Relaxed structures: AlMo on amorphous HfSiO4

The learned potential PET-MAD made the oxide and the electrode by melting and quenching. DFT then relaxed the atoms toward forces of 0.1 eV/Å.

A periodic stack of oxide and electrode (Al38Hf19Mo37O76Si19), relaxed in r2SCAN:
189
Lattice="10.5 0 0 0 10.5 0 0 0 27.2657" pbc="T T T"
Hf 3.487 8.165 0.016
O 6.997 7.354 0.111
Si 9.84 1.92 0.172
O 0.809 1.254 0.541
O 6.367 2.587 0.516
O 1.657 9.253 0.73
O 5.296 9.38 0.657
Si 6.683 8.567 1.145
Hf 5.274 1.084 1.236
Hf 10.047 8.406 1.184
O 8.159 9.314 1.167
O 0.264 6.563 1.299
O 8.831 1.823 1.405
O 3.784 6.773 1.378
O 5.887 5.115 1.513
O 3.37 4.077 1.656
O 8.859 4.723 1.846
Si 4.325 5.36 1.899
O 3.389 1.299 2.096
Hf 7.159 3.745 2.159
Hf 1.677 0.15 2.364
O 6.547 0.367 2.438
Si 9.856 5.825 2.415
O 10.305 9.932 2.494
O 6.472 7.94 2.643
O 8.993 7.227 2.814
Hf 8.461 0.335 2.94
O 5.515 2.6 2.896
O 2.657 9.173 3.208
Hf 3.726 2.941 3.319
O 4.263 5.217 3.587
O 0.207 5.368 3.706
Si 7.715 7.865 3.7
O 7.162 4.384 4.06
O 1.317 1.095 4.19
O 8.973 1.729 4.21
O 8.171 9.303 4.19
Si 2.768 8.613 4.725
O 7.442 6.876 4.917
O 4.024 7.574 4.914
O 3.446 2.105 5.14
Si 4.148 5.962 5.058
O 1.438 7.765 5.112
Si 7.009 5.362 5.314
Si 2.364 0.965 5.506
Hf 0.924 5.899 5.453
O 2.78 5.314 5.637
O 2.953 9.953 5.644
Hf 10.129 2.094 5.743
O 5.465 5.489 5.851
O 10.344 4.066 6.179
O 7.947 4.952 6.557
O 1.326 1.297 6.722
O 10.296 6.355 7.12
O 8.943 1.791 7.155
Si 9.369 4.886 7.356
Al 0.696 6.264 8.832
Al 9.012 1.924 8.889
Al 1.847 3.909 9.039
Mo 1.533 1.225 9.145
Al 4.099 2.365 9.113
Al 8.715 7.579 9.304
Al 6.343 3.603 9.378
Al 4.962 8.725 9.464
Al 0.927 9.297 9.646
Al 8.838 4.814 9.84
Mo 6.301 6.382 9.755
Al 6.494 0.688 9.89
Mo 3.35 0.124 10.357
Mo 4.085 4.82 10.531
Mo 9.12 0.082 10.74
Al 2.799 7.557 10.662
Mo 0.092 2.796 10.932
Mo 7.207 8.848 10.854
Mo 0.103 7.296 11.067
Al 2.684 2.731 11.246
Al 8.007 2.557 11.304
Mo 1.436 5.201 11.305
Mo 5.335 2.17 11.722
Al 1.016 0.384 11.847
Al 6.466 4.627 11.793
Mo 5.257 6.986 11.821
Mo 8.237 6.753 11.945
Al 5.024 9.752 12.244
Mo 9.391 4.572 12.498
Mo 7.504 0.507 12.744
Al 9.784 9.055 13.008
Mo 3.265 0.982 13.092
Mo 2.247 8.592 13.11
Al 3.121 5.889 13.348
Mo 9.675 1.631 13.537
Al 1.362 3.252 13.546
Al 6.989 8.525 13.522
Mo 4.307 3.559 13.59
Mo 0.533 6.36 13.805
Mo 7.245 3.27 13.905
Mo 6.401 5.858 14.117
Al 4.616 7.847 14.172
Mo 5.594 1.034 14.408
Mo 1.206 0.307 14.64
Mo 8.702 6.96 14.827
Al 9.62 4.205 15.057
Al 3.614 9.908 15.175
Al 8.254 9.94 15.297
Al 3.151 2.026 15.514
Al 0.18 8.555 15.462
Mo 2.473 7.486 15.606
Mo 2.188 4.654 15.695
Mo 5.426 3.445 15.916
Mo 7.973 2.017 16.005
Mo 4.649 5.985 16.057
Mo 6.444 8.039 16.151
Mo 0.632 2.526 16.318
Al 7.634 5.225 16.598
Mo 0.108 6.05 16.733
Mo 5.219 0.59 16.898
Mo 2.13 0.083 17.199
Al 9.88 0.297 17.356
Al 8.826 7.965 17.351
Al 4.103 8.63 17.471
Mo 3.542 3.187 17.803
Mo 9.161 3.267 17.794
Al 2.769 6.031 17.928
Mo 7.223 10.037 17.914
Al 1.12 8.264 17.979
Al 6.411 2.433 18.346
Al 1.06 4.276 18.397
Al 5.468 5.044 18.381
Al 1.161 1.807 18.889
Al 3.878 0.946 19.192
Al 8.677 1.35 19.559
O 5.983 6.188 19.651
O 6.604 8.989 19.75
Si 6.596 7.495 20.413
O 8.116 7.198 20.884
O 4.533 0.545 20.981
Hf 6.604 0.077 21.075
O 2.64 6.397 21.073
O 10.065 9.092 21.257
O 5.308 4.043 21.359
O 0.01 6.495 21.445
Hf 4.502 5.873 21.473
O 5.531 7.555 21.621
Si 9.446 7.658 21.641
Si 1.424 5.998 22.044
O 2.29 10.235 22.06
O 6.809 1.809 22.157
O 1.318 4.417 22.213
Si 3.53 0.728 22.312
O 0.354 1.794 22.278
Hf 8.873 2.419 22.446
O 3.082 2.244 22.534
Si 6.234 3.362 22.46
O 7.72 4.042 22.538
O 7.192 9.398 22.548
Hf 0.405 10.306 22.56
O 9.168 7.832 23.313
O 4.25 5.799 23.375
Hf 1.551 3.018 23.543
O 1.594 6.661 23.549
O 9.086 0.661 23.561
O 4.269 0.306 23.74
Si 7.675 8.487 23.785
O 5.5 3.215 23.873
O 9.812 3.367 24.165
O 6.875 7.202 24.277
O 0.716 9.42 24.354
Si 8.405 0.496 25.025
O 2.054 1.28 24.98
O 2.216 4.158 24.999
Hf 3.302 5.755 25.04
Hf 0.354 7.364 24.987
O 7.913 9.455 25.084
Si 3.593 0.675 25.174
O 7.321 1.598 25.286
O 9.829 5.746 25.429
Si 9.265 4.231 25.462
O 7.618 4.434 25.691
Hf 5.953 3.002 25.759
Hf 6.382 6.261 25.91
O 4.613 7.288 25.935
O 4.937 4.793 26.004
O 3.135 9.856 26.033
O 2.057 7.164 26.082
O 9.602 0.785 26.163
O 4.554 1.49 26.208
Hf 1.067 10.277 26.214
O 10.224 8.638 26.491
O 9.826 3.366 26.741

A periodic stack of oxide and electrode (Al38Hf19Mo37O76Si19), relaxed in r2SCAN:
189
Lattice="10.5 0 0 0 10.5 0 0 0 27.2328" pbc="T T T"
O 1.349 4.258 0.205
O 5.103 0.621 0.313
O 8.869 0.754 0.342
O 2.497 10.229 0.342
O 3.8 5.11 0.431
O 1.76 7.307 0.386
O 3.317 2.466 0.818
O 7.556 8.572 0.894
Si 2.729 4.026 0.956
Hf 5.778 9.276 0.974
Hf 1.192 9.109 1.206
O 9.914 2.856 1.461
Hf 8.612 7.057 1.543
Si 9.648 1.297 1.654
O 5.77 3.693 1.664
Hf 5.036 1.942 1.906
O 9.508 5.206 1.957
O 0.433 0.414 2.089
O 6.931 6.122 2.109
O 6.46 0.451 2.426
O 2.615 4.183 2.554
O 10.029 8.178 2.63
O 4.873 8.654 2.622
Si 6.369 4.764 2.763
O 8.805 1.337 3.089
O 2.505 9.732 3.15
O 7.526 3.866 3.425
Hf 9.468 3.831 3.453
Si 7.558 0.384 3.623
O 4.342 1.815 3.749
Si 3.808 8.909 3.752
O 5.216 5.103 3.874
O 8.066 9.367 3.88
O 0.995 2.596 3.969
Si 1.883 4.007 3.958
Hf 1.328 0.567 4.144
O 0.716 5.106 4.146
Si 9.525 8.656 4.145
O 3.167 7.603 4.457
O 10.484 9.823 4.715
O 6.99 1.06 4.968
O 4.502 9.797 4.984
O 3.016 4.08 5.084
O 9.417 7.369 5.098
Si 4.517 4.709 5.274
O 9.23 4.295 5.365
Hf 5.227 1.627 5.485
O 2.398 0.4 5.816
O 5.338 3.505 5.987
Hf 10.284 5.794 5.965
Si 3.05 7.11 6.02
O 4.294 6.051 6.183
O 1.629 6.493 6.341
Si 3.598 9.976 6.38
O 3.269 8.497 6.909
O 4.622 0.471 7.205
Al 0.119 1.836 8.223
Al 9.479 4.207 8.692
Al 5.594 6.342 8.721
Al 9.099 10.32 8.789
Al 6.82 4.004 8.941
Al 1.644 4.134 8.856
Al 7.106 8.616 8.861
Al 5.133 0.458 9.108
Al 4.189 3.908 9.152
Al 4.272 8.385 9.54
Al 8.2 6.29 9.629
Mo 8.226 2.04 9.897
Al 1.082 10.45 10.148
Al 2.828 1.85 10.163
Al 1.661 7.955 10.203
Mo 3.351 6.069 10.405
Mo 9.453 8.417 10.475
Mo 0.307 5.678 10.601
Mo 0.087 2.728 10.683
Mo 5.609 2.392 10.921
Mo 7.076 10.385 10.859
Mo 5.597 5.151 11.154
Mo 6.407 7.599 11.203
Mo 3.603 10.167 11.244
Mo 8.173 4.287 11.406
Al 9.548 0.309 11.637
Mo 2.503 3.986 11.57
Mo 3.722 7.737 12.388
Al 9.223 6.534 12.504
Mo 0.557 8.731 12.502
Mo 1.312 1.324 12.621
Mo 3.804 2.124 12.933
Mo 8.493 2.272 12.896
Al 10.446 4.119 12.853
Mo 1.608 6.232 12.889
Al 8.277 8.953 12.94
Al 6.219 1.08 13.132
Al 6.164 3.721 13.246
Al 5.684 9.119 13.328
Al 4.11 5.316 13.531
Mo 6.609 6.536 13.539
Al 2.753 9.847 13.792
Al 2.121 3.814 14.223
Mo 8.423 4.707 14.476
Mo 10.443 10.396 14.504
Mo 9.291 7.564 15.006
Mo 7.719 0.01 15.149
Mo 4.149 7.671 15.116
Al 1.41 7.883 15.059
Al 10.055 2.483 15.159
Al 4.79 0.238 15.297
Mo 2.162 1.472 15.322
Al 7.165 2.579 15.306
Mo 0.24 5.31 15.356
Mo 4.426 3.007 15.462
Mo 5.862 5.143 15.58
Mo 6.893 8.062 15.626
Mo 2.943 5.643 16.065
Mo 2.344 9.811 16.544
Mo 9.803 9.276 16.771
Mo 1.687 3.418 16.852
Al 8.269 6.178 17.01
Mo 8.432 1.362 17.274
Mo 5.897 1.51 17.32
Al 9.555 3.842 17.432
Al 0.562 6.882 17.404
Mo 6.873 4 17.522
Al 4.832 9.284 17.541
Mo 0.418 1.243 17.716
Al 5.497 6.585 17.76
Al 7.371 9.59 17.814
Al 3.252 1.469 17.857
Al 4.253 4.064 17.941
Al 3.053 7.511 17.895
Al 1.064 9.118 18.719
O 0.36 1.268 20.077
O 0.867 9.304 20.515
O 10.29 3.982 20.72
O 7.758 4.928 20.958
O 9.907 6.623 21.033
Si 0.561 2.623 21.055
O 4.907 2.978 21.066
O 2.169 2.763 21.22
Si 0.226 0.146 21.371
Si 9.293 5.15 21.357
Hf 5.987 4.499 21.75
O 9.42 9.675 21.829
Si 3.636 2.387 21.853
O 3.729 0.793 22.144
O 4.668 5.879 22.146
Hf 0.51 7.888 22.053
O 10.297 1.714 22.259
O 2.533 8.228 22.375
O 1.218 10.446 22.726
O 1.338 6.015 22.909
O 9.425 4.998 22.984
O 3.727 3.179 23.277
Hf 3.307 6.622 23.32
O 6.935 0.12 23.428
Hf 3.182 9.923 23.413
Hf 8.504 9.384 23.535
O 0.961 3.472 23.61
O 6.596 4.175 23.58
Si 0.357 4.942 23.735
O 7.307 7.795 23.673
O 10.173 8.107 23.939
O 4.616 8.25 23.94
Hf 0.697 1.599 24.27
Si 6.052 7.905 24.683
O 9.429 0.242 24.827
O 4.653 0.472 24.829
Si 3.518 3.573 24.817
O 2.119 0.208 24.939
Si 6.263 0.284 24.875
O 3.35 5.198 24.875
O 2.294 7.52 25.075
O 0.183 5.411 25.273
O 2.388 2.582 25.452
Hf 6.395 4.507 25.463
O 5.824 6.483 25.464
O 6.482 9.272 25.585
O 7.206 1.359 25.694
O 4.854 3.231 25.696
O 9.929 2.409 25.791
Hf 0.377 7.492 25.829
Si 8.812 1.228 26.017
Hf 3.384 1.019 26.457
O 7.982 4.168 26.484
Hf 3.415 6.74 26.635
O 10.479 9.076 26.938
O 9.453 6.54 27.051
O 4.569 8.17 27.14
Hf 9.871 4.451 27.209

A periodic stack of oxide and electrode (Al38Hf19Mo37O76Si19), relaxed in r2SCAN:
189
Lattice="10.5 0 0 0 10.5 0 0 0 26.898" pbc="T T T"
Hf 7.823 2.467 0.039
O 5.256 9.279 0.239
Hf 0.911 1.766 0.37
O 9.472 1.565 0.512
O 3.047 5.086 0.477
Si 1.569 8.491 0.677
Hf 9.717 5.904 0.912
O 0.709 7.243 1.159
O 7.652 9.409 1.179
O 0.771 9.886 1.215
O 5.105 6.883 1.363
O 3.047 8.568 1.356
Si 4.656 8.443 1.489
O 8.249 6.726 1.756
Hf 4.1 5.389 2.043
O 1.865 2.11 2.077
O 7.25 2.521 2.154
O 10.363 4.501 2.175
O 4.411 3.212 2.329
Si 0.166 9.864 2.8
O 4.121 0.775 2.865
Si 3.219 2.083 2.885
Hf 7.713 8.276 2.871
O 5.363 8.852 2.914
Si 5.951 3.093 2.97
O 10.015 0.804 3.142
O 6.082 4.704 3.24
O 9.6 8.733 3.157
O 2.909 6.138 3.333
O 1.513 9.619 3.642
Hf 8.299 1.428 3.794
Si 10.175 4.67 3.76
O 7.34 10.235 3.914
O 8.585 4.585 4.062
O 0.367 6.062 4.235
O 6.018 2.112 4.26
O 7.145 6.886 4.299
Hf 5.289 10.44 4.251
O 2.939 2.598 4.409
Si 7.166 5.308 4.466
O 0.404 3.452 4.574
Si 1.932 6.265 4.633
Si 2.033 9.317 5.132
O 3.538 9.955 5.219
Si 1.845 3.42 5.341
O 2.111 7.707 5.325
O 2.352 4.954 5.52
O 8.424 1.996 5.63
O 6.639 4.481 5.75
O 5.676 0.418 6.229
O 1.232 10.229 6.199
Hf 6.496 2.485 6.522
O 1.816 2.528 6.675
Hf 3.34 1.036 6.767
O 4.557 2.68 7.163
Mo 9.255 2.893 7.369
Mo 7.713 4.847 7.727
Al 7.281 7.432 7.724
Al 0.622 0.039 7.904
Al 10.431 5.321 7.86
Al 5.783 9.82 7.876
Al 1.16 7.472 8.345
Al 4.973 4.196 8.602
Mo 3.015 9.515 8.632
Al 8.614 9.612 8.694
Mo 1.196 3.031 8.761
Al 2.706 5.404 8.762
Mo 4.935 6.922 9.142
Mo 4.654 1.577 9.155
Al 7.372 2.764 9.186
Mo 9.727 1.386 9.64
Al 9.32 4.193 9.839
Mo 9.237 7.022 9.818
Mo 6.766 0.541 10.197
Mo 6.856 5.543 10.152
Al 6.844 8.353 10.169
Mo 0.463 9.132 10.156
Mo 2.023 0.746 10.259
Mo 4.543 9.534 10.401
Mo 3.041 3.241 10.606
Mo 0.908 5.637 10.623
Al 2.683 7.626 10.576
Al 5.751 3.135 11.121
Al 0.482 2.966 11.348
Mo 4.044 5.473 11.365
Mo 8.726 9.74 11.498
Al 4.338 1.146 11.796
Mo 8.35 2.604 11.845
Al 7.681 7.146 12.168
Mo 5.059 7.582 12.207
Al 10.278 7.643 12.25
Mo 0.236 0.494 12.31
Mo 9.259 5.085 12.345
Mo 2.915 9.578 12.689
Al 1.893 4.587 12.806
Mo 6.334 4.854 12.838
Mo 6.354 9.901 12.753
Mo 2.233 7.211 13.161
Mo 2.122 1.769 13.26
Mo 4.112 3.28 13.406
Al 6.561 2.196 13.736
Al 10.36 3.093 13.891
Al 8.745 0.772 13.954
Al 4.19 5.839 14.171
Al 4.462 0.647 14.281
Mo 8.298 8.55 14.259
Mo 0.063 5.944 14.434
Mo 0.228 9.089 14.455
Al 8.151 4.212 14.616
Mo 6.842 6.531 14.707
Mo 4.806 8.441 14.948
Mo 1.944 4.463 15.374
Mo 2.414 9.948 15.366
Al 6.721 10.49 15.382
Mo 5.591 3.927 15.524
Al 0.529 1.402 15.845
Al 2.512 7.256 15.789
Al 3.21 2.192 16.005
Mo 8.168 2.145 16.238
Mo 9.187 9.922 16.31
Al 10.065 3.914 16.513
Al 9.167 7.055 16.45
Al 4.943 6.201 16.689
Al 6.865 8.313 16.843
Al 4.49 10.203 16.988
Al 7.459 4.995 17.076
Al 0.799 8.677 17.179
Al 5.709 2.054 17.279
Al 1.019 5.92 17.359
Al 7.379 0.26 18
O 1.325 5.715 19.063
Si 0.648 6.139 20.407
O 0.007 7.605 20.466
O 3.283 10.321 20.839
O 10.106 4.949 20.934
O 5.998 9.317 20.857
O 8.65 9.259 21.158
O 1.572 2.033 21.345
O 0.668 10.008 21.287
O 4.05 7.73 21.366
Si 4.436 9.287 21.409
Si 1.944 0.463 21.548
O 7.431 6.924 21.533
Si 10.157 8.772 21.54
O 1.738 5.952 21.625
Si 7.271 8.547 21.558
O 6.719 4.042 21.698
Hf 8.251 5.115 21.946
Hf 1.219 3.889 22.174
O 3.297 4.254 22.228
Hf 3.418 6.46 22.745
O 9.375 3.324 22.822
O 7.811 0.939 22.888
Hf 5.092 3.718 22.853
O 10.155 8.119 23.038
O 4.561 9.782 22.963
O 5.41 1.854 23.065
O 2.202 0.359 23.223
O 6.975 8.777 23.188
O 5.222 5.722 23.421
O 2.312 8.119 23.395
Si 8.888 1.902 23.495
O 0.227 5.247 23.583
O 10.227 1.04 23.725
Hf 6.194 0.241 23.825
O 7.937 5.527 23.946
O 1.627 2.877 23.961
Si 1.246 1.302 24.165
Hf 6.487 7.133 24.257
Hf 0.764 7.105 24.361
O 2.468 5.846 24.543
Hf 3.303 9.34 24.643
O 4.679 7.942 24.7
O 8.385 2.573 24.933
O 4.324 3.446 24.864
Hf 9.42 4.472 24.93
O 4.41 0.612 25.178
O 1.448 0.686 25.631
O 7.09 0.018 25.666
Hf 2.519 4.204 25.712
O 10.047 6.27 25.793
Si 4.454 2.099 25.867
O 7.173 7.863 25.926
O 1.758 8.458 25.93
O 0.627 3.571 26.244
O 5.827 2.327 26.667
O 3.07 2.382 26.667
Si 6.86 9.275 26.701
O 8.48 4.355 26.816

A periodic stack of oxide and electrode (Al38Hf19Mo37O76Si19), relaxed in r2SCAN:
189
Lattice="10.5 0 0 0 10.5 0 0 0 26.7602" pbc="T T T"
O 3.698 3.92 0.076
Si 0.104 2.214 0.212
O 9.574 7.181 0.311
O 0.055 0.588 0.437
O 3.294 0.288 0.458
O 6.49 3.14 0.586
Hf 4.815 2.135 0.663
O 1.566 5.399 0.678
Si 8.016 3.381 0.977
Hf 0.764 7.14 1.139
O 8.398 4.909 1.152
O 6.865 8.059 1.184
O 0.683 2.811 1.629
O 9.292 9.285 1.629
O 1.414 9.265 1.75
Si 2.991 9.938 1.826
O 6.048 0.806 1.924
Si 0.024 10.254 1.857
Hf 2.438 3.986 1.965
O 4.107 8.813 1.97
O 3.577 5.841 2.115
Hf 8.338 6.678 2.066
O 3.715 2.586 2.22
O 8.266 2.446 2.405
O 10.237 6.618 2.844
Si 6.928 1.589 3.049
O 2.869 0.357 3.129
Hf 5.782 8.858 3.12
O 10.444 0.648 3.17
O 7.417 5.564 3.441
Hf 10.305 2.78 3.567
O 1.193 4.322 3.559
O 7.76 8.149 3.615
Si 3.788 6.223 3.735
O 6.132 2.666 3.879
O 5 7.266 3.911
O 7.56 0.483 4.072
O 2.311 6.71 4.257
O 4.125 4.791 4.415
O 5.014 10.099 4.419
Si 3.62 0.392 4.605
O 9.338 4.242 4.634
Hf 0.589 5.855 4.778
O 0.946 2.058 4.949
Si 7.985 5.168 4.878
O 10.164 8.652 4.929
Si 8.629 8.167 5.006
O 3.764 1.898 5.185
Hf 0.59 10.478 5.346
Hf 5.212 3.503 5.419
O 8.815 6.555 5.437
O 2.536 10.083 5.502
Si 7.698 0.328 5.711
O 6.877 4.561 5.85
O 9.224 0.876 6.003
O 7.758 9.189 5.95
O 1.141 4.699 6.314
Hf 2.174 2.809 6.473
O 6.658 1.138 6.617
O 4.029 3.621 7.083
Mo 1.943 0.233 7.729
Al 9.907 1.14 7.737
Al 0.595 4.662 8.162
Al 3.969 9.038 8.184
Al 6.759 1.047 8.465
Al 8.183 9.069 8.822
Al 3.875 3.401 8.89
Al 9.788 6.861 8.854
Al 0.418 9.23 8.968
Mo 1.314 2.223 9.121
Al 6.501 4.447 9.167
Mo 2.096 7.094 9.222
Al 4.782 6.966 9.348
Al 3.974 0.744 9.479
Mo 8.77 3.208 9.534
Mo 7.258 6.801 9.933
Mo 8.982 0.9 10.14
Mo 5.997 9.421 10.101
Al 1.955 4.754 10.432
Mo 5.875 2.296 10.608
Mo 3.259 8.878 10.849
Al 9.505 5.237 10.906
Mo 1.467 0.315 10.961
Mo 4.613 4.883 11.004
Mo 9.558 9.116 11.243
Mo 3.073 2.489 11.33
Mo 0.684 7.288 11.265
Al 0.3 2.85 11.623
Al 7.183 0.232 12.022
Mo 6.998 4.943 11.959
Al 5.56 7.485 12.03
Mo 4.406 0.147 12.248
Mo 8.203 2.708 12.197
Al 3.057 6.579 12.228
Al 8.262 7.191 12.233
Al 9.866 0.625 12.919
Al 1.424 9.369 12.998
Mo 5.232 2.589 13.162
Mo 2.246 4.191 13.198
Mo 2.038 1.657 13.542
Mo 9.545 5.206 13.547
Mo 4.952 5.181 13.708
Al 1.123 6.848 13.953
Mo 3.722 8.448 13.987
Mo 9.339 8.648 14.031
Al 6.318 9.244 14.079
Mo 10.185 2.761 14.347
Mo 7.422 1.129 14.513
Al 7.373 3.849 14.543
Mo 7.219 6.562 14.561
Mo 3.97 0.468 14.961
Mo 3.302 6.224 15.336
Al 3.546 3.335 15.371
Mo 1.025 4.59 15.643
Mo 1.029 9.024 15.559
Mo 9.747 0.434 15.746
Mo 9.682 6.64 15.773
Al 5.512 7.834 16.192
Mo 8.072 9.073 16.196
Al 1.679 1.17 16.25
Mo 5.682 5.165 16.337
Mo 5.901 2.523 16.363
Al 5.83 10.387 16.723
Al 3.266 9.015 16.918
Al 10.194 2.692 17.184
Al 7.942 1.268 17.316
Al 1.618 6.921 17.255
Al 7.857 4.021 17.382
Al 7.66 6.672 17.463
Al 3.791 1.578 17.563
Mo 10.169 5.278 17.688
Al 10.007 8.337 17.776
Al 2.236 4.241 17.935
Al 4.07 6.449 18.024
Al 4.73 3.833 18.493
O 10.393 8.598 19.652
O 6.707 1.6 20.341
O 4.942 3.546 20.344
O 8.219 10.018 20.261
Si 9.677 9.671 20.74
Si 0.577 7.686 20.937
O 0.39 6.128 21.034
Si 7.037 0.232 21.12
Si 6.242 2.932 21.126
O 1.779 3.599 21.145
O 0.178 0.293 21.221
O 5.771 9.714 21.189
O 7.429 3.97 21.435
O 1.857 8.47 21.445
O 3.145 0.994 21.747
Hf 3.458 2.942 21.846
O 9.783 8.416 21.897
O 3.298 5.321 22.327
Hf 1.768 10.327 22.346
Hf 1.214 4.95 22.441
O 4.595 7.667 22.515
O 7.571 0.552 22.61
O 5.545 2.56 22.58
Si 5.685 8.863 22.571
O 7.134 8.224 22.837
Si 4.327 6.211 23.17
Hf 7.371 4.489 23.338
O 0.184 3.61 23.53
O 5.674 5.467 23.581
O 8.791 5.796 23.594
O 2.679 3.178 23.721
Hf 8.817 7.716 23.665
O 5.241 9.96 23.727
O 1.167 1 23.844
O 1.03 6.761 23.777
Si 1.238 2.572 24.199
O 2.505 9.094 24.163
Hf 6.663 1.234 24.266
O 7.485 2.973 24.511
O 3.498 6.556 24.609
Si 2.105 7.559 24.636
O 9.821 8.926 24.891
Hf 3.958 10.069 25.331
O 4.904 1.34 25.474
O 7.455 7.823 25.481
O 7.59 0.199 25.684
O 1.125 2.636 25.833
O 4.984 8.663 26.117
O 2.097 7.612 26.28
Hf 8.677 9.25 26.399
Si 6.184 7.645 26.49
O 5.543 6.191 26.633
O 9.107 2.714 26.736
Hf 3.603 5.849 26.708

A periodic stack of oxide and electrode (Al38Hf19Mo37O76Si19), relaxed in r2SCAN:
189
Lattice="10.5 0 0 0 10.5 0 0 0 27.7936" pbc="T T T"
Hf 8.048 6.217 0.187
O 4.21 8.581 0.33
O 1.114 10.058 0.293
O 9.867 3.001 0.357
O 6.738 4.833 0.651
Si 5.412 3.987 1.002
O 4.079 5.043 1.053
O 9.072 0.12 1.345
Hf 0.617 6.959 1.445
O 2.695 7.035 1.555
O 7.291 7.431 1.694
O 9.496 5.841 1.909
Hf 7.475 9.425 1.88
Si 1.408 10.14 1.907
Hf 9.552 2.019 1.995
Si 4.334 9.046 1.969
O 5.644 10.031 1.972
O 1.485 4.925 2.126
Si 2.971 5.558 2.173
O 2.955 9.859 2.252
O 5.401 3.254 2.424
O 0.468 8.88 2.416
O 0.885 1.018 2.614
O 7.713 2.153 2.639
O 4.694 7.877 3.016
Si 6.634 3.023 3.527
O 10.142 3.092 3.535
O 8.338 8.738 3.611
O 7.197 4.582 3.691
Hf 10.488 5.044 3.737
O 3.537 5.621 3.687
Hf 7.422 6.553 3.709
O 0.924 6.875 3.665
Hf 10.172 8.331 4.366
O 9.174 6.392 4.618
Hf 1.075 1.844 4.762
O 1.581 4.114 4.766
O 6.262 2.187 4.853
O 4.234 3.592 5.026
Si 3.088 4.636 4.989
Hf 4.285 7.336 5.007
O 3.43 9.154 5.018
O 0.435 10.264 5.047
O 6.206 7.016 5.139
O 2.791 1.55 5.587
O 3.325 5.765 6.118
Hf 4.699 2.07 6.216
O 10.37 2.208 6.167
O 10.218 8.382 6.411
Si 3.473 9.453 6.6
Si 0.316 9.966 6.716
O 4.484 0.113 7.101
O 4.11 8.021 7.079
O 1.947 9.642 7.217
Al 9.369 2.523 7.569
Al 7.128 4.112 7.84
Al 3.512 4.877 7.892
Al 9.61 7.749 8.094
Al 9.628 5.016 8.276
Mo 6.891 7.102 8.277
Al 9.772 0.168 8.839
Al 5.006 0.284 8.916
Mo 1.352 6.244 8.99
Mo 5.081 3.045 9.079
Mo 1.476 3.356 9.112
Mo 3.77 7.305 9.137
Al 1.751 9.001 9.06
Mo 7.444 1.565 9.221
Mo 7.602 9.402 9.496
Mo 5.501 5.527 9.686
Mo 9.708 2.5 10.237
Mo 8.311 6.673 10.18
Al 7.664 4.116 10.584
Mo 2.875 4.748 10.624
Mo 10.177 8.587 10.584
Al 5.786 7.975 10.708
Al 3.491 1.885 10.827
Al 0.028 5.138 10.848
Al 1.118 0.39 10.88
Mo 3.525 9.388 11.066
Al 1.946 7.331 11.293
Mo 5.954 0.156 11.442
Mo 8.97 0.468 11.561
Al 5.282 3.865 11.776
Mo 1.19 2.911 11.906
Mo 8.005 8.693 12.156
Mo 6.873 6.159 12.412
Mo 4.188 6.331 12.365
Al 7.38 2.33 12.474
Mo 9.399 3.952 12.892
Mo 2.737 0.45 12.998
Mo 0.574 9.009 13.033
Al 9.531 6.643 13.055
Al 1.459 5.555 13.228
Mo 5.61 8.736 13.233
Mo 3.173 3.538 13.272
Al 5.031 1.672 13.497
Mo 0.196 1.129 13.597
Mo 2.976 8.131 13.828
Mo 7.244 0.194 14.145
Al 7.697 4.966 14.628
Al 0.842 3.425 14.703
Mo 7.941 7.792 14.825
Mo 8.738 2.268 14.856
Al 5.336 6.674 14.891
Al 5.135 3.904 15.043
Al 4.318 10.15 15.043
Mo 0.753 7.46 15.186
Al 9.56 9.879 15.348
Mo 2.922 5.401 15.448
Mo 3.068 2.065 15.524
Al 1.643 10.173 15.471
Mo 10.037 5.357 15.902
Mo 5.936 1.437 16.082
Al 6.615 9.346 16.438
Mo 0.096 1.608 16.631
Al 3.274 8.013 16.586
Al 7.09 6.424 16.93
Al 6.776 3.751 17.12
Al 8.162 1.121 17.241
Al 9.49 7.745 17.215
Al 1.595 3.767 17.286
Mo 4.181 2.981 17.439
Mo 4.473 5.513 17.382
Al 9.322 3.581 17.642
Al 1.459 6.391 17.571
Al 4.368 0.039 17.666
Al 2.127 1.226 18.096
Al 10.261 9.982 18.221
O 9.832 9.836 20.23
O 4.996 6.046 20.413
O 7.87 7.73 20.408
Si 9.129 8.536 21.006
O 1.629 1.342 21.262
O 7.705 4.689 21.312
Hf 6.728 6.365 21.349
O 3.433 3.334 21.463
O 10.281 7.54 21.531
Hf 10.287 0.843 21.605
O 9.301 2.518 21.644
Hf 3.63 5.276 21.577
O 1.986 6.249 21.882
Si 2.819 2.006 22.147
Si 8.902 4.004 22.16
O 10.208 4.954 22.158
O 8.62 9.405 22.34
Si 0.468 6.367 22.411
O 4 0.964 22.519
O 6.069 9.407 22.939
O 5.054 5.865 22.983
O 7.443 7.151 23.066
Si 7.479 8.728 23.321
O 0.117 0.333 23.44
O 2.127 2.392 23.585
O 8.359 3.875 23.707
Hf 5.302 0.461 23.843
O 6.725 1.77 23.759
O 3.204 4.65 24.036
O 0.454 6.701 24.008
Si 4.717 5.211 24.45
Si 7.145 3.136 24.515
Si 2.219 3.517 24.721
O 5.811 4.049 24.691
Si 0.561 0.056 24.938
O 7.763 9.077 24.9
O 0.733 3.942 25.119
O 2.145 0.053 25.185
O 10.488 9.093 25.533
O 4.577 1.193 25.605
O 5.321 9.309 25.741
O 4.473 6.038 25.808
O 7.839 2.885 25.947
Hf 0.413 7.083 25.916
O 10.207 1.004 26.013
O 2.938 3.154 26.132
O 2.415 8.082 26.173
Si 6.807 8.767 26.199
Hf 9.682 3.487 26.285
O 9.381 5.497 26.544
Hf 3.452 9.915 26.545
O 6.942 7.232 26.673
Si 4.006 2.146 26.8
Hf 3.404 6.808 27.296
Hf 9.72 9.944 27.312
O 1.461 6.122 27.38
O 7.576 9.583 27.43
O 5.122 3.004 27.562
O 3.372 1.004 27.741
O 9.843 7.83 27.734
